Relaxed surfaces of MgAu5Zn3Mn (R3m)

Miller indices refer to the conventional cell with roughly a = 4.4 Å, c = 30.7 Å. A slab's termination, or an adsorbate's site, needn't be the most stable one. Unless it was free, the lattice is the bulk crystal's, which may come from another functional.

A (0001) slab (10 Au, 2 Mg, 2 Mn and 6 Zn atoms, net moment 0.1 μB), relaxed in RPBE with the first 16 atoms held:
20
Lattice="4.4959 0 0 -2.248 3.8936 0 0 0 33.9613" pbc="T T F"
Zn 0 2.596 6.263
Au 0 0 6.409
Mn 2.248 1.298 7.725
Au 0 0 9.211
Zn 0 2.596 9.756
Au 2.248 1.298 10.636
Mg 0 0 12.102
Au 2.248 1.298 13.449
Zn 0 2.596 14.079
Au 0 0 15.167
Zn 2.248 1.298 16.294
Au 0 2.596 16.82
Mn 0 0 18.153
Au 0 2.596 19.595
Zn 2.248 1.298 20.14
Au 0 0 21.02
Mg 0 2.596 22.401
Au 0 0 23.843
Zn 2.248 1.298 24.918
Au 0 2.596 25.175

A (0001) slab (10 Au, 2 Mg, 2 Mn and 6 Zn atoms, net moment 0.1 μB), relaxed in RPBE with the first 16 atoms held:
20
Lattice="4.4959 0 0 -2.248 3.8936 0 0 0 33.9613" pbc="T T F"
Au 0 2.596 6.227
Zn 2.248 1.298 6.503
Au 0 0 7.592
Mg 0 2.596 8.975
Au 0 0 10.441
Zn 2.248 1.298 11.321
Au 0 2.596 11.866
Mn 0 0 13.308
Au 0 2.596 14.641
Zn 2.248 1.298 15.167
Au 0 0 16.294
Zn 0 2.596 17.383
Au 2.248 1.298 18.013
Mg 0 0 19.359
Au 2.248 1.298 20.826
Zn 0 2.596 21.705
Au 0 0 22.188
Mn 2.248 1.298 23.717
Au 0 0 25.001
Zn 0 2.596 25.155

A (0001) slab with H added as an adsorbate (30 Au, 1 H, 6 Mg, 6 Mn and 18 Zn atoms, net moment 0.2 μB), relaxed in RPBE with the first 48 atoms held:
61
Lattice="0 7.7872 0 -6.7439 3.8936 0 0 0 33.9613" pbc="T T F"
Au -4.496 2.596 6.227
Au 0 2.596 6.227
Au -2.248 6.489 6.227
Zn -2.248 1.298 6.503
Zn -4.496 5.191 6.503
Zn 0 5.191 6.503
Au 0 0 7.592
Au -2.248 3.894 7.592
Au -4.496 7.787 7.592
Mg -4.496 2.596 8.975
Mg 0 2.596 8.975
Mg -2.248 6.489 8.975
Au 0 0 10.441
Au -2.248 3.894 10.441
Au -4.496 7.787 10.441
Zn -2.248 1.298 11.321
Zn -4.496 5.191 11.321
Zn 0 5.191 11.321
Au -4.496 2.596 11.866
Au 0 2.596 11.866
Au -2.248 6.489 11.866
Mn 0 0 13.308
Mn -2.248 3.894 13.308
Mn -4.496 7.787 13.308
Au -4.496 2.596 14.641
Au 0 2.596 14.641
Au -2.248 6.489 14.641
Zn -2.248 1.298 15.167
Zn -4.496 5.191 15.167
Zn 0 5.191 15.167
Au 0 0 16.294
Au -2.248 3.894 16.294
Au -4.496 7.787 16.294
Zn -4.496 2.596 17.383
Zn 0 2.596 17.383
Zn -2.248 6.489 17.383
Au -2.248 1.298 18.013
Au -4.496 5.191 18.013
Au 0 5.191 18.013
Mg 0 0 19.359
Mg -2.248 3.894 19.359
Mg -4.496 7.787 19.359
Au -2.248 1.298 20.826
Au -4.496 5.191 20.826
Au 0 5.191 20.826
Zn -4.496 2.596 21.705
Zn 0 2.596 21.705
Zn -2.248 6.489 21.705
Au -2.248 3.894 22.177
Au -4.496 7.787 22.177
Au 0 0 22.441
Mn -2.253 1.301 23.683
Mn -4.49 5.195 23.683
Mn 0 5.185 23.683
Au -2.248 3.894 24.984
Au -4.496 7.787 24.984
Au 0 0 25.223
Zn -4.486 2.59 25.211
Zn 0 2.607 25.211
Zn -2.257 6.484 25.211
H 0 0 26.854

A (0001) slab with H added as an adsorbate (30 Au, 1 H, 6 Mg, 6 Mn and 18 Zn atoms, net moment 0.2 μB), relaxed in RPBE with the first 48 atoms held:
61
Lattice="0 7.7872 0 -6.7439 3.8936 0 0 0 33.9613" pbc="T T F"
Au -4.496 2.596 6.227
Au 0 2.596 6.227
Au -2.248 6.489 6.227
Zn -2.248 1.298 6.503
Zn -4.496 5.191 6.503
Zn 0 5.191 6.503
Au 0 0 7.592
Au -2.248 3.894 7.592
Au -4.496 7.787 7.592
Mg -4.496 2.596 8.975
Mg 0 2.596 8.975
Mg -2.248 6.489 8.975
Au 0 0 10.441
Au -2.248 3.894 10.441
Au -4.496 7.787 10.441
Zn -2.248 1.298 11.321
Zn -4.496 5.191 11.321
Zn 0 5.191 11.321
Au -4.496 2.596 11.866
Au 0 2.596 11.866
Au -2.248 6.489 11.866
Mn 0 0 13.308
Mn -2.248 3.894 13.308
Mn -4.496 7.787 13.308
Au -4.496 2.596 14.641
Au 0 2.596 14.641
Au -2.248 6.489 14.641
Zn -2.248 1.298 15.167
Zn -4.496 5.191 15.167
Zn 0 5.191 15.167
Au 0 0 16.294
Au -2.248 3.894 16.294
Au -4.496 7.787 16.294
Zn -4.496 2.596 17.383
Zn 0 2.596 17.383
Zn -2.248 6.489 17.383
Au -2.248 1.298 18.013
Au -4.496 5.191 18.013
Au 0 5.191 18.013
Mg 0 0 19.359
Mg -2.248 3.894 19.359
Mg -4.496 7.787 19.359
Au -2.248 1.298 20.826
Au -4.496 5.191 20.826
Au 0 5.191 20.826
Zn -4.496 2.596 21.705
Zn 0 2.596 21.705
Zn -2.248 6.489 21.705
Au -2.246 3.9 22.184
Au -4.498 7.794 22.184
Au 0 7.778 22.343
Mn -2.271 1.333 23.656
Mn -4.473 5.227 23.656
Mn 0 5.205 23.748
Au -2.22 3.901 24.996
Au -4.524 7.795 24.996
Au 0 0.059 25.138
Zn -4.49 2.619 25.083
Zn -2.254 6.512 25.083
Zn 0 2.67 25.54
H 0 1.028 26.55

A (0001) slab with H added as an adsorbate (30 Au, 1 H, 6 Mg, 6 Mn and 18 Zn atoms), relaxed in RPBE with the first 48 atoms held:
61
Lattice="0 7.7872 0 -6.7439 3.8936 0 0 0 33.9613" pbc="T T F"
Au -4.496 2.596 6.227
Au 0 2.596 6.227
Au -2.248 6.489 6.227
Zn -2.248 1.298 6.503
Zn -4.496 5.191 6.503
Zn 0 5.191 6.503
Au 0 0 7.592
Au -2.248 3.894 7.592
Au -4.496 7.787 7.592
Mg -4.496 2.596 8.975
Mg 0 2.596 8.975
Mg -2.248 6.489 8.975
Au 0 0 10.441
Au -2.248 3.894 10.441
Au -4.496 7.787 10.441
Zn -2.248 1.298 11.321
Zn -4.496 5.191 11.321
Zn 0 5.191 11.321
Au -4.496 2.596 11.866
Au 0 2.596 11.866
Au -2.248 6.489 11.866
Mn 0 0 13.308
Mn -2.248 3.894 13.308
Mn -4.496 7.787 13.308
Au -4.496 2.596 14.641
Au 0 2.596 14.641
Au -2.248 6.489 14.641
Zn -2.248 1.298 15.167
Zn -4.496 5.191 15.167
Zn 0 5.191 15.167
Au 0 0 16.294
Au -2.248 3.894 16.294
Au -4.496 7.787 16.294
Zn -4.496 2.596 17.383
Zn 0 2.596 17.383
Zn -2.248 6.489 17.383
Au -2.248 1.298 18.013
Au -4.496 5.191 18.013
Au 0 5.191 18.013
Mg 0 0 19.359
Mg -2.248 3.894 19.359
Mg -4.496 7.787 19.359
Au -2.248 1.298 20.826
Au -4.496 5.191 20.826
Au 0 5.191 20.826
Zn -4.496 2.596 21.705
Zn 0 2.596 21.705
Zn -2.248 6.489 21.705
Au -2.245 3.89 22.188
Au -4.491 7.796 22.183
Au -0.007 7.789 22.167
Mn -4.478 5.118 23.659
Mn -2.206 8.941 23.73
Mn -6.727 9.013 23.702
Au -2.192 3.822 25.011
Au -4.461 7.632 24.988
Zn -4.525 10.254 25.039
Au -6.684 11.593 24.973
Zn -6.694 6.393 25.092
Zn -2.19 6.381 25.052
H -2.683 2.093 25.366

A (0001) slab (30 Au, 6 Mg, 6 Mn and 18 Zn atoms, net moment 0.2 μB), relaxed in RPBE with the first 48 atoms held:
60
Lattice="0 7.7872 0 -6.7439 3.8936 0 0 0 33.9613" pbc="T T F"
Au -4.496 2.596 6.227
Au 0 2.596 6.227
Au -2.248 6.489 6.227
Zn -2.248 1.298 6.503
Zn -4.496 5.191 6.503
Zn 0 5.191 6.503
Au 0 0 7.592
Au -2.248 3.894 7.592
Au -4.496 7.787 7.592
Mg -4.496 2.596 8.975
Mg 0 2.596 8.975
Mg -2.248 6.489 8.975
Au 0 0 10.441
Au -2.248 3.894 10.441
Au -4.496 7.787 10.441
Zn -2.248 1.298 11.321
Zn -4.496 5.191 11.321
Zn 0 5.191 11.321
Au -4.496 2.596 11.866
Au 0 2.596 11.866
Au -2.248 6.489 11.866
Mn 0 0 13.308
Mn -2.248 3.894 13.308
Mn -4.496 7.787 13.308
Au -4.496 2.596 14.641
Au 0 2.596 14.641
Au -2.248 6.489 14.641
Zn -2.248 1.298 15.167
Zn -4.496 5.191 15.167
Zn 0 5.191 15.167
Au 0 0 16.294
Au -2.248 3.894 16.294
Au -4.496 7.787 16.294
Zn -4.496 2.596 17.383
Zn 0 2.596 17.383
Zn -2.248 6.489 17.383
Au -2.248 1.298 18.013
Au -4.496 5.191 18.013
Au 0 5.191 18.013
Mg 0 0 19.359
Mg -2.248 3.894 19.359
Mg -4.496 7.787 19.359
Au -2.248 1.298 20.826
Au -4.496 5.191 20.826
Au 0 5.191 20.826
Zn -4.496 2.596 21.705
Zn 0 2.596 21.705
Zn -2.248 6.489 21.705
Au 0 0 22.188
Au -2.248 3.894 22.185
Au -4.496 7.787 22.185
Mn -2.246 1.296 23.693
Mn -4.498 5.19 23.693
Mn 0 5.194 23.693
Au 0 0 25.005
Au -2.248 3.894 25.003
Au -4.496 7.787 25.003
Zn -4.495 2.595 25.151
Zn 0 2.596 25.151
Zn -2.248 6.489 25.151

A (0001) slab with CO added as an adsorbate (30 Au, 1 C, 6 Mg, 6 Mn, 1 O and 18 Zn atoms, net moment 0.1 μB), relaxed in RPBE with the first 48 atoms held:
62
Lattice="0 7.7872 0 -6.7439 3.8936 0 0 0 33.9613" pbc="T T F"
Zn -4.496 2.596 6.263
Zn 0 2.596 6.263
Zn -2.248 6.489 6.263
Au 0 0 6.409
Au -2.248 3.894 6.409
Au -4.496 7.787 6.409
Mn -2.248 1.298 7.725
Mn -4.496 5.191 7.725
Mn 0 5.191 7.725
Au 0 0 9.211
Au -2.248 3.894 9.211
Au -4.496 7.787 9.211
Zn -4.496 2.596 9.756
Zn 0 2.596 9.756
Zn -2.248 6.489 9.756
Au -2.248 1.298 10.636
Au -4.496 5.191 10.636
Au 0 5.191 10.636
Mg 0 0 12.102
Mg -2.248 3.894 12.102
Mg -4.496 7.787 12.102
Au -2.248 1.298 13.449
Au -4.496 5.191 13.449
Au 0 5.191 13.449
Zn -4.496 2.596 14.079
Zn 0 2.596 14.079
Zn -2.248 6.489 14.079
Au 0 0 15.167
Au -2.248 3.894 15.167
Au -4.496 7.787 15.167
Zn -2.248 1.298 16.294
Zn -4.496 5.191 16.294
Zn 0 5.191 16.294
Au -4.496 2.596 16.82
Au 0 2.596 16.82
Au -2.248 6.489 16.82
Mn 0 0 18.153
Mn -2.248 3.894 18.153
Mn -4.496 7.787 18.153
Au -4.496 2.596 19.595
Au 0 2.596 19.595
Au -2.248 6.489 19.595
Zn -2.248 1.298 20.14
Zn -4.496 5.191 20.14
Zn 0 5.191 20.14
Au 0 0 21.02
Au -2.248 3.894 21.02
Au -4.496 7.787 21.02
Mg -6.743 6.489 22.373
Mg -2.247 6.488 22.373
Mg -4.497 2.597 22.467
Au -6.689 3.862 23.838
Au -2.3 3.864 23.837
Au -4.496 7.845 23.837
Zn -2.253 1.3 24.756
Zn -4.495 5.187 24.764
Zn -6.739 9.086 24.763
Au -0.001 2.594 25.129
Au -2.246 6.49 25.13
Au -4.495 2.595 25.467
C -4.43 10.304 27.517
O -4.291 10.133 28.646
